Relaxed structures: Fm-3m KF(100) on R-3m Sr3P2O8(01-15)

8 cells of KF(100) on 2 of Sr3P2O8(01-15), with [001] along [2-1-10]; the film is strained by +1.6% and −3.7% in the plane and +0.7% along its normal. The learned potential PET-MAD placed the film on the substrate, for up to three pairs of terminations. DFT then relaxed up to 6 Å on each side of the interface, with the rest of the substrate held and the rest of the film rigid, and the same atoms of each slab alone.

The interface (56 F, 56 K, 96 O, 24 P and 36 Sr atoms), relaxed in r2SCAN+rVV10:
268
Lattice="5.3633 0 0 0 20.3205 0 0 0 50.4" pbc="T T F"
O 0.657 1.294 7.396
O 3.339 11.454 7.396
O 1.292 4.691 7.576
O 3.974 14.852 7.576
O 4.072 4.533 7.753
O 1.39 14.693 7.753
O 2.836 9.043 8.11
O 0.155 19.203 8.11
Sr 2.504 2.712 8.44
P 0.038 4.829 8.431
Sr 5.186 12.872 8.44
P 2.719 14.989 8.431
P 0.209 0.393 8.523
P 2.891 10.553 8.523
Sr 2.737 6.476 8.638
Sr 0.055 16.636 8.638
Sr 0.094 8.857 8.706
Sr 2.776 19.017 8.706
O 5.358 6.356 8.863
O 2.676 16.517 8.863
O 4.181 0.771 9.126
O 1.5 10.931 9.126
O 1.292 0.576 9.653
O 0.2 3.96 9.708
O 3.974 10.736 9.653
O 2.882 14.121 9.708
O 2.786 5.112 10.595
O 1.465 8.078 10.606
O 0.105 15.272 10.595
O 4.146 18.238 10.606
O 4.003 8.077 10.686
O 1.321 18.237 10.686
O 2.752 2.619 11.059
O 0.07 12.78 11.059
Sr 0.029 2.199 11.394
Sr 2.711 12.36 11.394
Sr 0.038 6.106 11.531
P 2.71 8.289 11.5
Sr 2.719 16.267 11.531
P 0.029 18.449 11.5
P 2.745 4.043 11.686
P 0.063 14.203 11.686
Sr 2.679 0.021 11.767
Sr 5.361 10.182 11.767
O 2.659 9.745 12.034
O 5.341 19.905 12.034
O 1.474 4.218 12.55
O 4.155 14.379 12.55
O 3.995 4.205 12.583
O 1.313 14.365 12.583
O 2.682 7.293 12.659
O 0 17.453 12.659
O 0 8.576 13.539
O 2.682 18.737 13.539
O 1.424 1.449 13.631
O 3.939 1.449 13.631
O 1.258 11.609 13.631
O 4.105 11.609 13.631
O 0 6.139 14.164
O 2.682 16.299 14.164
P 2.682 1.661 14.502
Sr 2.682 5.716 14.513
P 0 11.822 14.502
Sr 0 15.877 14.513
Sr 2.682 9.704 14.603
Sr 0 19.864 14.603
Sr 0 3.531 14.693
P 0 7.586 14.704
Sr 2.682 13.691 14.693
P 2.682 17.746 14.704
O 2.682 3.109 15.042
O 0 13.269 15.042
O 1.258 7.799 15.575
O 4.105 7.799 15.575
O 1.424 17.959 15.575
O 3.939 17.959 15.575
O 2.682 0.671 15.667
O 0 10.832 15.667
O 0 1.955 16.547
O 2.682 12.115 16.547
O 1.258 4.988 16.639
O 4.105 4.988 16.639
O 1.424 15.148 16.639
O 3.939 15.148 16.639
O 2.682 9.678 17.172
O 0 19.838 17.172
P 0 5.2 17.51
Sr 0 9.255 17.521
P 2.682 15.361 17.51
Sr 2.682 19.416 17.521
Sr 2.682 3.083 17.611
Sr 0 13.243 17.611
P 0 0.965 17.712
Sr 2.682 7.07 17.701
P 2.682 11.125 17.712
Sr 0 17.23 17.701
O 0 6.648 18.05
O 2.682 16.808 18.05
O 1.258 1.177 18.583
O 4.105 1.177 18.583
O 1.424 11.338 18.583
O 3.939 11.338 18.583
O 0 4.21 18.675
O 2.682 14.37 18.675
O 0.059 15.636 19.524
O 2.724 5.487 19.554
O 1.229 18.69 19.599
O 4.069 18.675 19.585
O 1.396 8.554 19.705
O 3.919 8.565 19.713
O 2.706 3.05 20.176
O 0.024 13.198 20.189
P 5.324 18.913 20.445
Sr 5.348 2.662 20.458
Sr 2.696 12.769 20.489
P 2.654 8.716 20.597
Sr 2.634 16.785 20.593
Sr 2.666 0.476 20.688
P 2.67 4.505 20.727
Sr 5.324 6.658 20.727
P 0.006 14.658 20.701
Sr 5.351 10.54 20.84
O 5.308 0.041 20.98
O 2.645 10.147 21.217
O 1.382 4.707 21.549
O 4.093 14.921 21.529
O 3.914 4.688 21.634
O 1.252 14.866 21.597
O 5.316 17.942 21.633
O 2.65 7.645 21.69
O 1.338 1.942 22.469
O 2.545 19.125 22.463
O 5.281 8.762 22.563
O 4.12 12.27 22.577
O 3.832 1.732 22.867
O 1.239 12.076 23.091
O 2.676 16.701 23.179
Sr 0.113 20.157 23.437
P 2.468 2.067 23.541
O 0.029 6.377 23.501
Sr 5.311 16.471 23.486
Sr 5.25 3.784 23.636
Sr 2.632 14.2 23.618
Sr 2.662 6.192 23.711
P 5.214 12.462 23.673
P 2.652 18.189 23.683
P 0.007 7.921 23.858
Sr 2.834 10.119 23.893
O 2.54 3.527 24.05
O 5.277 13.962 24.121
O 3.965 18.415 24.44
O 2.082 1.096 24.647
O 1.31 8.22 24.599
O 1.406 18.319 24.563
O 4.105 8.135 24.687
O 4.771 11.57 24.818
F 5.288 3.126 25.949
F 2.844 15.075 25.873
F 2.768 5.498 26.161
F 2.716 10.371 26.434
K 2.771 2.707 26.674
K 0.099 5.556 26.765
K 0.169 10.255 26.85
K 0.307 15.2 26.862
K 2.964 17.952 26.921
K 0.46 20.229 26.895
K 2.775 7.923 26.999
K 3.213 12.732 27.02
F 3.189 0.182 27.296
F 0.241 17.686 27.267
F 0.574 12.81 27.362
F 0.086 7.852 27.461
F 0.191 5.177 29.548
F 2.859 2.756 29.603
K 2.871 5.272 29.637
K 2.873 10.305 29.639
K 2.987 0.145 29.738
F 0.329 0.172 29.678
K 0.182 2.665 29.668
F 0.186 10.299 29.739
F 3.031 12.849 29.707
F 0.239 15.36 29.664
K 2.925 15.375 29.743
K 0.243 17.925 29.737
F 2.923 17.882 29.719
K 0.175 7.766 29.846
F 2.848 7.773 29.759
K 0.327 12.816 29.797
K 0.232 0.145 32.368
F 2.913 0.145 32.368
F 0.232 2.685 32.368
K 2.913 2.685 32.368
K 0.232 5.225 32.368
F 2.913 5.225 32.368
F 0.232 7.765 32.368
K 2.913 7.765 32.368
K 0.232 10.306 32.368
F 2.913 10.306 32.368
F 0.232 12.845 32.368
K 2.913 12.845 32.368
K 0.232 15.386 32.368
F 2.913 15.386 32.368
F 0.232 17.926 32.368
K 2.913 17.926 32.368
F 0.232 0.145 35.024
K 2.913 0.145 35.024
K 0.232 2.685 35.024
F 2.913 2.685 35.024
F 0.232 5.225 35.024
K 2.913 5.225 35.024
K 0.232 7.765 35.024
F 2.913 7.765 35.024
F 0.232 10.306 35.024
K 2.913 10.306 35.024
K 0.232 12.845 35.024
F 2.913 12.845 35.024
F 0.232 15.386 35.024
K 2.913 15.386 35.024
K 0.232 17.926 35.024
F 2.913 17.926 35.024
K 0.232 0.145 37.68
F 2.913 0.145 37.68
F 0.232 2.685 37.68
K 2.913 2.685 37.68
K 0.232 5.225 37.68
F 2.913 5.225 37.68
F 0.232 7.765 37.68
K 2.913 7.765 37.68
K 0.232 10.306 37.68
F 2.913 10.306 37.68
F 0.232 12.845 37.68
K 2.913 12.845 37.68
K 0.232 15.386 37.68
F 2.913 15.386 37.68
F 0.232 17.926 37.68
K 2.913 17.926 37.68
F 0.231 0.152 40.346
K 2.923 0.152 40.337
K 0.241 2.692 40.337
F 2.912 2.692 40.346
F 0.231 5.232 40.346
K 2.923 5.232 40.337
K 0.241 7.772 40.337
F 2.912 7.772 40.346
F 0.231 10.312 40.346
K 2.923 10.312 40.337
K 0.241 12.852 40.337
F 2.912 12.852 40.346
F 0.231 15.392 40.346
K 2.923 15.392 40.337
K 0.241 17.932 40.337
F 2.912 17.932 40.346
K 0.231 0.144 42.996
F 2.911 0.144 42.973
F 0.23 2.684 42.973
K 2.913 2.685 42.996
K 0.231 5.225 42.996
F 2.911 5.225 42.973
F 0.23 7.765 42.973
K 2.913 7.765 42.996
K 0.231 10.305 42.996
F 2.911 10.305 42.973
F 0.23 12.845 42.973
K 2.913 12.845 42.996
K 0.231 15.385 42.996
F 2.911 15.385 42.973
F 0.23 17.925 42.973
K 2.913 17.925 42.996

The strained slab of Fm-3m KF(100) alone (56 F and 56 K atoms), relaxed in r2SCAN+rVV10:
112
Lattice="5.3633 0 0 0 20.3205 0 0 0 30.24" pbc="T T F"
K 0.247 0.154 7.148
K 2.929 2.695 7.148
K 0.247 5.235 7.148
K 2.929 7.775 7.148
K 0.247 10.315 7.148
K 2.929 12.855 7.148
K 0.247 15.395 7.148
K 2.929 17.935 7.148
F 2.928 0.154 7.165
F 0.247 2.694 7.165
F 2.928 5.235 7.165
F 0.247 7.775 7.165
F 2.928 10.315 7.165
F 0.247 12.855 7.165
F 2.928 15.395 7.165
F 0.247 17.935 7.165
F 0.246 0.155 9.803
K 2.929 0.154 9.809
K 0.247 2.695 9.809
F 2.928 2.695 9.803
F 0.246 5.235 9.803
K 2.929 5.235 9.809
K 0.247 7.775 9.809
F 2.928 7.775 9.803
F 0.246 10.315 9.803
K 2.929 10.315 9.809
K 0.247 12.855 9.809
F 2.928 12.855 9.803
F 0.246 15.395 9.803
K 2.929 15.395 9.809
K 0.247 17.935 9.809
F 2.928 17.935 9.803
K 0.248 0.154 12.464
F 2.929 0.154 12.464
F 0.248 2.695 12.464
K 2.929 2.695 12.464
K 0.248 5.235 12.464
F 2.929 5.235 12.464
F 0.248 7.775 12.464
K 2.929 7.775 12.464
K 0.248 10.315 12.464
F 2.929 10.315 12.464
F 0.248 12.855 12.464
K 2.929 12.855 12.464
K 0.248 15.395 12.464
F 2.929 15.395 12.464
F 0.248 17.935 12.464
K 2.929 17.935 12.464
F 0.248 0.154 15.12
K 2.929 0.154 15.12
K 0.248 2.695 15.12
F 2.929 2.695 15.12
F 0.248 5.235 15.12
K 2.929 5.235 15.12
K 0.248 7.775 15.12
F 2.929 7.775 15.12
F 0.248 10.315 15.12
K 2.929 10.315 15.12
K 0.248 12.855 15.12
F 2.929 12.855 15.12
F 0.248 15.395 15.12
K 2.929 15.395 15.12
K 0.248 17.935 15.12
F 2.929 17.935 15.12
K 0.248 0.154 17.776
F 2.929 0.154 17.776
F 0.248 2.695 17.776
K 2.929 2.695 17.776
K 0.248 5.235 17.776
F 2.929 5.235 17.776
F 0.248 7.775 17.776
K 2.929 7.775 17.776
K 0.248 10.315 17.776
F 2.929 10.315 17.776
F 0.248 12.855 17.776
K 2.929 12.855 17.776
K 0.248 15.395 17.776
F 2.929 15.395 17.776
F 0.248 17.935 17.776
K 2.929 17.935 17.776
F 0.247 0.161 20.442
K 2.939 0.161 20.433
K 0.257 2.701 20.433
F 2.928 2.701 20.442
F 0.247 5.241 20.442
K 2.939 5.241 20.433
K 0.257 7.781 20.433
F 2.928 7.781 20.442
F 0.247 10.321 20.442
K 2.939 10.321 20.433
K 0.257 12.861 20.433
F 2.928 12.861 20.442
F 0.247 15.402 20.442
K 2.939 15.402 20.433
K 0.257 17.942 20.433
F 2.928 17.942 20.442
K 0.247 0.154 23.092
F 2.928 0.154 23.07
F 0.246 2.694 23.07
K 2.929 2.694 23.092
K 0.247 5.234 23.092
F 2.928 5.234 23.07
F 0.246 7.774 23.07
K 2.929 7.774 23.092
K 0.247 10.314 23.092
F 2.928 10.314 23.07
F 0.246 12.854 23.07
K 2.929 12.854 23.092
K 0.247 15.394 23.092
F 2.928 15.394 23.07
F 0.246 17.934 23.07
K 2.929 17.934 23.092
